Relaxed structures: Fm-3m Pd(110) on Fd-3m SrPd2(110)

4 cells of Pd(110) on 1 of SrPd2(110), with [1-10] along [1-10]; the film is strained by +0.5% and +0.5% in the plane and −0.2% along its normal. The learned potential PET-MAD placed the film on the substrate, for up to three pairs of terminations. DFT then relaxed up to 6 Å on each side of the interface, with the rest of the substrate held and the rest of the film rigid, and the same atoms of each slab alone.

The interface (Pd56Sr10), relaxed in r2SCAN+rVV10:
66
Lattice="5.5391 0 0 0 7.8335 0 0 0 38.4" pbc="T T F"
Sr 0.004 2.269 6.91
Sr 2.775 7.546 6.928
Pd 1.389 4.899 7.32
Pd 4.158 4.9 7.322
Pd 2.775 2.821 8.337
Pd 0.005 6.976 8.342
Pd 1.388 0.983 9.763
Pd 4.157 0.983 9.762
Sr 0.003 3.908 9.889
Sr 2.771 5.883 9.892
Pd 2.772 2.904 11.193
Pd 0.002 6.891 11.193
Sr 2.77 0 12.569
Sr 0 1.958 12.569
Pd 1.385 4.896 12.569
Pd 4.154 4.896 12.569
Pd 2.77 2.938 13.954
Pd 0 6.854 13.954
Pd 1.383 0.978 15.346
Pd 4.152 0.979 15.346
Sr 5.538 3.878 15.345
Sr 2.768 5.915 15.348
Pd 2.765 2.904 16.67
Pd 5.535 6.885 16.671
Pd 1.379 4.894 17.967
Pd 4.149 4.893 17.967
Sr 5.531 2.175 18.351
Sr 2.761 7.611 18.355
Pd 2.76 2.921 19.355
Pd 5.529 6.865 19.356
Pd 1.371 0.977 20.721
Pd 4.141 0.976 20.721
Pd 1.369 4.891 20.656
Pd 4.139 4.894 20.656
Pd 2.753 2.941 22.04
Pd 5.522 2.943 22.002
Pd 2.753 6.843 22.001
Pd 5.523 6.844 22.04
Pd 1.365 0.976 23.434
Pd 4.134 0.975 23.434
Pd 1.365 4.892 23.401
Pd 4.135 4.893 23.401
Pd 2.749 2.943 24.777
Pd 5.518 2.942 24.777
Pd 2.748 6.842 24.776
Pd 5.518 6.841 24.777
Pd 1.364 0.975 26.152
Pd 4.133 0.975 26.152
Pd 1.364 4.892 26.152
Pd 4.133 4.892 26.152
Pd 2.75 2.935 27.491
Pd 5.519 2.935 27.491
Pd 2.75 6.851 27.491
Pd 5.519 6.851 27.491
Pd 1.37 0.977 28.854
Pd 4.14 0.977 28.854
Pd 1.37 4.894 28.854
Pd 4.14 4.894 28.854
Pd 2.756 2.934 30.262
Pd 5.525 2.934 30.262
Pd 2.756 6.851 30.262
Pd 5.525 6.851 30.262
Pd 1.371 0.975 31.518
Pd 4.141 0.975 31.518
Pd 1.371 4.892 31.518
Pd 4.141 4.892 31.518

The strained slab of Fm-3m Pd(110) alone (Pd36), relaxed in r2SCAN+rVV10:
36
Lattice="5.5391 0 0 0 7.8335 0 0 0 24" pbc="T T F"
Pd 1.369 0.973 6.636
Pd 4.138 0.973 6.637
Pd 1.369 4.89 6.636
Pd 4.138 4.89 6.636
Pd 2.752 2.932 7.871
Pd 5.521 2.932 7.87
Pd 2.752 6.849 7.871
Pd 5.521 6.849 7.87
Pd 1.364 0.974 9.285
Pd 4.134 0.973 9.285
Pd 1.364 4.89 9.285
Pd 4.134 4.89 9.285
Pd 2.747 2.932 10.644
Pd 5.517 2.932 10.644
Pd 2.747 6.848 10.644
Pd 5.517 6.848 10.644
Pd 1.362 0.973 12.009
Pd 4.132 0.973 12.009
Pd 1.362 4.89 12.009
Pd 4.132 4.89 12.009
Pd 2.748 2.932 13.347
Pd 5.518 2.932 13.347
Pd 2.748 6.849 13.347
Pd 5.518 6.849 13.347
Pd 1.369 0.975 14.711
Pd 4.138 0.975 14.711
Pd 1.369 4.892 14.711
Pd 4.138 4.892 14.711
Pd 2.754 2.932 16.119
Pd 5.523 2.932 16.119
Pd 2.754 6.849 16.119
Pd 5.523 6.849 16.119
Pd 1.369 0.973 17.375
Pd 4.139 0.973 17.375
Pd 1.369 4.89 17.375
Pd 4.139 4.89 17.375

The interface (Pd56Sr10), relaxed in r2SCAN+rVV10:
66
Lattice="5.5391 0 0 0 7.8335 0 0 0 40.32" pbc="T T F"
Pd 2.775 2.936 7.404
Sr 0.005 3.667 8.332
Sr 2.773 6.102 8.338
Pd 1.381 0.951 8.763
Pd 4.163 0.951 8.761
Pd 0.003 6.761 9.877
Pd 2.772 2.98 10.015
Pd 1.381 4.908 11.302
Pd 4.159 4.908 11.302
Sr 5.537 1.971 11.358
Sr 2.769 7.804 11.352
Pd 2.77 2.938 12.705
Pd 0 6.854 12.705
Pd 1.385 0.979 14.09
Pd 4.154 0.979 14.09
Sr 0 3.917 14.09
Sr 2.77 5.875 14.09
Pd 2.77 2.941 15.444
Pd 0 6.831 15.445
Sr 0.001 1.977 16.797
Pd 1.384 4.887 16.865
Pd 4.157 4.888 16.867
Sr 2.771 7.734 16.884
Pd 2.772 2.966 18.16
Pd 0.003 6.824 18.187
Pd 1.357 0.985 19.413
Pd 4.194 0.988 19.412
Sr 0.009 3.776 19.75
Sr 2.783 6.282 20.183
Pd 2.775 2.795 20.833
Pd 1.375 0.729 22.058
Pd 4.174 0.73 22.058
Pd 1.385 4.636 22.212
Pd 4.164 4.634 22.214
Pd 0.004 6.623 23.373
Pd 2.774 6.631 23.422
Pd 0.005 2.663 23.455
Pd 2.773 2.651 23.51
Pd 1.383 0.706 24.824
Pd 4.163 0.706 24.824
Pd 1.383 4.655 24.883
Pd 4.161 4.655 24.883
Pd 0.002 2.666 26.21
Pd 2.771 2.668 26.222
Pd 0.002 6.612 26.198
Pd 2.771 6.608 26.214
Pd 1.387 0.722 27.588
Pd 4.156 0.722 27.588
Pd 1.387 4.639 27.588
Pd 4.156 4.639 27.588
Pd 0.003 2.681 28.926
Pd 2.773 2.681 28.926
Pd 0.003 6.598 28.926
Pd 2.773 6.598 28.926
Pd 1.393 0.724 30.29
Pd 4.163 0.724 30.29
Pd 1.393 4.641 30.29
Pd 4.163 4.641 30.29
Pd 0.009 2.681 31.698
Pd 2.778 2.681 31.698
Pd 0.009 6.598 31.698
Pd 2.778 6.598 31.698
Pd 1.394 0.722 32.954
Pd 4.164 0.722 32.954
Pd 1.394 4.639 32.954
Pd 4.164 4.639 32.954

The interface (Pd56Sr10), relaxed in r2SCAN+rVV10:
66
Lattice="5.5391 0 0 0 7.8335 0 0 0 38.4" pbc="T T F"
Pd 2.773 2.893 6.828
Pd 0.001 6.907 6.827
Sr 0.004 3.73 7.665
Sr 2.772 6.065 7.671
Pd 1.388 0.981 8.212
Pd 4.156 0.982 8.211
Pd 2.771 2.991 9.455
Pd 0.003 6.803 9.453
Sr 5.537 2.003 10.778
Pd 1.385 4.897 10.778
Pd 4.155 4.898 10.778
Sr 2.769 7.792 10.779
Pd 2.77 2.938 12.163
Pd 0 6.854 12.163
Pd 1.385 0.979 13.548
Pd 4.154 0.979 13.548
Sr 0 3.917 13.548
Sr 2.77 5.875 13.548
Pd 2.758 2.909 14.925
Pd 5.527 6.886 14.925
Pd 1.368 4.901 16.221
Pd 4.137 4.896 16.221
Sr 2.74 0.031 16.347
Sr 5.51 1.934 16.35
Pd 2.733 2.888 17.69
Pd 5.503 6.913 17.689
Sr 5.532 4.118 18.864
Sr 2.763 5.686 18.863
Pd 1.303 0.99 19.172
Pd 4.073 0.978 19.172
Pd 2.667 2.919 20.559
Pd 5.437 6.885 20.559
Pd 5.417 2.681 20.95
Pd 2.648 7.123 20.95
Pd 1.271 4.898 21.938
Pd 4.04 4.906 21.938
Pd 1.265 0.989 22.284
Pd 4.034 0.982 22.284
Pd 2.645 3.024 23.45
Pd 5.414 6.782 23.45
Pd 5.412 3.005 23.574
Pd 2.643 6.802 23.574
Pd 1.249 0.986 24.918
Pd 4.018 0.987 24.918
Pd 1.251 4.903 24.868
Pd 4.02 4.903 24.868
Pd 2.631 2.945 26.263
Pd 5.401 2.945 26.263
Pd 2.631 6.862 26.263
Pd 5.401 6.862 26.263
Pd 1.247 0.988 27.601
Pd 4.017 0.988 27.601
Pd 1.247 4.904 27.601
Pd 4.017 4.904 27.601
Pd 2.637 2.947 28.965
Pd 5.407 2.947 28.965
Pd 2.637 6.864 28.965
Pd 5.407 6.864 28.965
Pd 1.253 0.988 30.373
Pd 4.023 0.988 30.373
Pd 1.253 4.904 30.373
Pd 4.023 4.904 30.373
Pd 2.638 2.945 31.629
Pd 5.408 2.945 31.629
Pd 2.638 6.862 31.629
Pd 5.408 6.862 31.629
